Relaxed structures from a DFT study of the etch step (*Si)2(*SiCl)CCl + HCl(g) → (*Si)(*SiCl)CHCl + *SiCl (HCl breaking the C-Si back bond; C in place of the reacting Si atom) on Si(100)-(2×1), with one Cl on each dimer atom

They can include metastable forms, forms that only their symmetry keeps from distorting, and reference structures, such as a clean host or a free molecule. Many lattices were held, and may come from another functional. Learned potentials proposed many of the starting structures, and made any amorphous part.

A slab (1 C, 9 Cl, 17 H and 55 Si atoms), relaxed in r2SCAN+rVV10 with the first 32 atoms held:
82
Lattice="10.8715 0 0 0 10.8715 0 0 0 27.5" pbc="T T F"
H 0.805 0.805 6.004
H 6.24 0.804 6
H 1.913 1.913 6.004
H 7.35 1.914 6
H 3.523 3.523 6.004
H 8.958 3.522 6
H 4.63 4.63 6.004
H 10.068 4.632 6
H 0.804 6.24 6
H 6.241 6.241 6.004
H 1.914 7.35 6
H 7.348 7.348 6.004
H 3.522 8.958 6
H 8.959 8.959 6.004
H 4.632 10.068 6
H 10.066 10.066 6.004
Si 0 0 6.927
Si 5.436 0 6.927
Si 2.718 2.718 6.927
Si 8.154 2.718 6.927
Si 0 5.436 6.927
Si 5.436 5.436 6.927
Si 2.718 8.154 6.927
Si 8.154 8.154 6.927
Si 4.077 1.359 8.286
Si 9.513 1.359 8.286
Si 1.359 4.077 8.286
Si 6.795 4.077 8.286
Si 4.077 6.795 8.286
Si 9.513 6.795 8.286
Si 1.359 9.513 8.286
Si 6.795 9.513 8.286
Si 8.142 0.011 9.641
Si 5.468 2.683 9.622
Si 10.831 2.758 9.644
Si 2.681 5.464 9.632
Si 0.011 8.135 9.642
Si 5.414 8.185 9.642
Si 8.198 5.411 9.652
Si 2.738 10.842 9.651
Si 1.329 1.36 10.895
Si 4.073 4.064 10.862
Si 6.829 6.823 10.9
Si 9.506 9.502 10.941
Si 6.817 1.363 11.059
Si 9.54 4.102 11.136
Si 1.322 6.781 11.073
Si 4.062 9.487 11.102
Si 5.457 5.428 12.132
Si 10.868 0.008 12.237
Si 2.693 2.728 12.179
Si 8.178 8.129 12.29
Si 5.444 0.019 12.435
Si 8.15 2.729 12.486
Si 2.687 8.076 12.487
Si 0.048 5.45 12.59
Si 4.002 1.463 13.63
Si 9.627 1.349 13.728
Si 6.685 4.179 13.679
Si 4.055 6.489 13.656
Si 6.807 9.431 13.689
Si 1.281 9.559 13.703
Si 1.652 4.086 13.8
Si 9.449 6.867 13.868
C 3.3 4.9 14.57
Si 4.702 3.435 14.735
Si 2.292 0.461 14.859
Si 7.533 5.962 14.945
Si 5.798 7.615 14.87
Si 8.59 10.434 14.905
Si 0.642 2.2 14.97
Si 10.331 8.768 14.985
Cl 3.034 5.55 16.271
H 1.05 5.517 16.504
Cl 10.622 5.397 16.563
Cl 4.96 3.006 16.725
Cl 2.924 10.81 16.744
Cl 7.986 0.116 16.794
Cl 5.36 8.192 16.795
Cl 7.6 5.424 16.935
Cl 0.192 2.22 16.978
Cl 10.853 8.661 16.973

A slab (1 C, 9 Cl, 17 H and 55 Si atoms), relaxed in r2SCAN+rVV10 with the first 32 atoms held:
82
Lattice="10.8715 0 0 0 10.8715 0 0 0 27.5" pbc="T T F"
H 0.805 0.805 6.004
H 6.24 0.804 6
H 1.913 1.913 6.004
H 7.35 1.914 6
H 3.523 3.523 6.004
H 8.958 3.522 6
H 4.63 4.63 6.004
H 10.068 4.632 6
H 0.804 6.24 6
H 6.241 6.241 6.004
H 1.914 7.35 6
H 7.348 7.348 6.004
H 3.522 8.958 6
H 8.959 8.959 6.004
H 4.632 10.068 6
H 10.066 10.066 6.004
Si 0 0 6.927
Si 5.436 0 6.927
Si 2.718 2.718 6.927
Si 8.154 2.718 6.927
Si 0 5.436 6.927
Si 5.436 5.436 6.927
Si 2.718 8.154 6.927
Si 8.154 8.154 6.927
Si 4.077 1.359 8.286
Si 9.513 1.359 8.286
Si 1.359 4.077 8.286
Si 6.795 4.077 8.286
Si 4.077 6.795 8.286
Si 9.513 6.795 8.286
Si 1.359 9.513 8.286
Si 6.795 9.513 8.286
Si 8.135 0.019 9.644
Si 5.473 2.679 9.623
Si 10.833 2.748 9.644
Si 8.191 5.411 9.65
Si 2.691 5.463 9.633
Si 0.011 8.142 9.64
Si 5.407 8.192 9.644
Si 2.744 10.833 9.65
Si 1.332 1.34 10.891
Si 4.089 4.063 10.864
Si 6.811 6.82 10.892
Si 9.506 9.516 10.937
Si 6.801 1.353 11.078
Si 9.524 4.083 11.122
Si 1.347 6.807 11.062
Si 4.071 9.501 11.122
Si 2.718 2.697 12.153
Si 5.454 5.435 12.155
Si 0 0.002 12.253
Si 8.147 8.153 12.256
Si 5.437 0.023 12.497
Si 8.129 2.719 12.497
Si 0.052 5.451 12.51
Si 2.703 8.1 12.511
Si 9.613 1.338 13.735
Si 3.985 1.487 13.702
Si 1.655 4.102 13.684
Si 6.669 4.173 13.704
Si 4.054 6.5 13.688
Si 9.45 6.865 13.741
Si 6.814 9.41 13.741
Si 1.289 9.575 13.741
C 3.221 4.932 14.537
Si 4.648 3.508 14.78
Si 2.228 0.521 14.921
Si 0.602 2.31 14.911
Si 7.632 5.93 14.924
Si 5.839 7.553 14.928
Si 8.636 10.388 14.941
Si 10.349 8.678 14.958
Cl 2.606 5.54 16.147
Cl 2.763 0.038 16.846
Cl 4.916 3.244 16.794
Cl 8.138 5.395 16.847
Cl 8.107 0.041 16.86
Cl 0.061 2.732 16.863
Cl 5.378 8.068 16.864
Cl 10.823 8.198 16.897
H 0.511 4.879 18.151
Cl 0.725 5.535 19.232

A slab (1 C, 9 Cl, 17 H and 55 Si atoms), relaxed in r2SCAN+rVV10 with the first 32 atoms held:
82
Lattice="10.8715 0 0 0 10.8715 0 0 0 27.5" pbc="T T F"
H 0.805 0.805 6.004
H 6.24 0.804 6
H 1.913 1.913 6.004
H 7.35 1.914 6
H 3.523 3.523 6.004
H 8.958 3.522 6
H 4.63 4.63 6.004
H 10.068 4.632 6
H 0.804 6.24 6
H 6.241 6.241 6.004
H 1.914 7.35 6
H 7.348 7.348 6.004
H 3.522 8.958 6
H 8.959 8.959 6.004
H 4.632 10.068 6
H 10.066 10.066 6.004
Si 0 0 6.927
Si 5.436 0 6.927
Si 2.718 2.718 6.927
Si 8.154 2.718 6.927
Si 0 5.436 6.927
Si 5.436 5.436 6.927
Si 2.718 8.154 6.927
Si 8.154 8.154 6.927
Si 4.077 1.359 8.286
Si 9.513 1.359 8.286
Si 1.359 4.077 8.286
Si 6.795 4.077 8.286
Si 4.077 6.795 8.286
Si 9.513 6.795 8.286
Si 1.359 9.513 8.286
Si 6.795 9.513 8.286
Si 8.135 0.019 9.644
Si 5.473 2.679 9.623
Si 10.833 2.748 9.644
Si 8.191 5.411 9.65
Si 2.69 5.463 9.633
Si 0.011 8.142 9.64
Si 5.406 8.192 9.644
Si 2.744 10.833 9.65
Si 1.332 1.34 10.89
Si 4.09 4.064 10.864
Si 6.811 6.821 10.892
Si 9.506 9.516 10.937
Si 6.8 1.354 11.078
Si 9.523 4.082 11.122
Si 1.347 6.808 11.061
Si 4.071 9.501 11.123
Si 2.718 2.697 12.152
Si 5.455 5.435 12.155
Si -0.001 0.002 12.253
Si 8.147 8.153 12.257
Si 5.436 0.024 12.497
Si 8.128 2.719 12.497
Si 0.051 5.452 12.509
Si 2.703 8.101 12.512
Si 9.612 1.338 13.735
Si 3.983 1.487 13.702
Si 1.655 4.104 13.682
Si 6.668 4.173 13.705
Si 4.054 6.501 13.687
Si 9.449 6.864 13.742
Si 6.813 9.41 13.741
Si 1.289 9.576 13.742
C 3.22 4.933 14.535
Si 4.646 3.509 14.78
Si 2.225 0.525 14.922
Si 0.599 2.314 14.91
Si 7.63 5.931 14.925
Si 5.838 7.555 14.928
Si 8.636 10.388 14.942
Si 10.348 8.677 14.957
Cl 2.604 5.544 16.144
Cl 2.755 0.044 16.85
Cl 4.912 3.242 16.793
Cl 8.129 5.397 16.85
Cl 8.112 0.038 16.863
Cl 0.052 2.745 16.858
Cl 5.38 8.07 16.865
Cl 10.82 8.197 16.897
H 0.561 4.846 18.171
Cl 0.73 5.534 19.241

A slab (1 C, 9 Cl, 17 H and 55 Si atoms), relaxed in r2SCAN+rVV10 with the first 32 atoms held:
82
Lattice="10.8715 0 0 0 10.8715 0 0 0 27.5" pbc="T T F"
H 0.805 0.805 6.004
H 6.24 0.804 6
H 1.913 1.913 6.004
H 7.35 1.914 6
H 3.523 3.523 6.004
H 8.958 3.522 6
H 4.63 4.63 6.004
H 10.068 4.632 6
H 0.804 6.24 6
H 6.241 6.241 6.004
H 7.348 7.348 6.004
H 1.914 7.35 6
H 3.522 8.958 6
H 8.959 8.959 6.004
H 4.632 10.068 6
H 10.066 10.066 6.004
Si 0 0 6.927
Si 5.436 0 6.927
Si 2.718 2.718 6.927
Si 8.154 2.718 6.927
Si 0 5.436 6.927
Si 5.436 5.436 6.927
Si 2.718 8.154 6.927
Si 8.154 8.154 6.927
Si 4.077 1.359 8.286
Si 9.513 1.359 8.286
Si 1.359 4.077 8.286
Si 6.795 4.077 8.286
Si 4.077 6.795 8.286
Si 9.513 6.795 8.286
Si 1.359 9.513 8.286
Si 6.795 9.513 8.286
Si 8.136 0.02 9.638
Si 0.002 2.722 9.62
Si 5.446 2.697 9.649
Si 8.143 5.431 9.596
Si 2.707 5.455 9.64
Si 0.042 8.12 9.643
Si 5.397 8.196 9.647
Si 2.74 10.851 9.7
Si 9.457 4.04 10.94
Si 4.093 4.105 10.944
Si 6.813 6.835 10.889
Si 9.547 9.523 10.899
Si 1.388 1.429 10.994
Si 6.771 1.336 11.066
Si 1.376 6.768 11.087
Si 4.052 9.451 11.163
Si 5.546 5.421 12.211
Si 8.15 8.205 12.213
Si 0.071 10.829 12.236
Si 10.718 5.434 12.302
Si 8.216 2.661 12.394
Si 2.695 2.885 12.367
Si 5.389 0.036 12.501
Si 2.771 7.968 12.623
Si 6.929 4.162 13.63
Si 9.55 1.181 13.666
Si 1.008 4.008 13.724
Si 9.469 6.912 13.652
Si 6.823 9.442 13.699
Si 1.373 9.55 13.744
Si 4.03 1.559 13.768
Si 4.311 6.461 13.895
Si 2.252 0.525 14.941
Si 0.402 2.081 14.938
Si 5.185 3.323 14.885
H 3.059 4.499 14.897
Si 7.756 5.963 14.92
Si 10.396 8.675 14.908
Si 8.627 10.311 14.914
Si 6.02 7.645 14.97
C 4.054 4.897 15.075
Cl 1.064 5.439 15.293
Cl 5.756 2.608 16.718
Cl 4.024 5.424 16.785
Cl 8.295 5.401 16.821
Cl 2.732 0.053 16.884
Cl 10.809 2.566 16.875
Cl 10.825 8.214 16.867
Cl 5.663 8.37 16.862
Cl 8.23 10.854 16.854
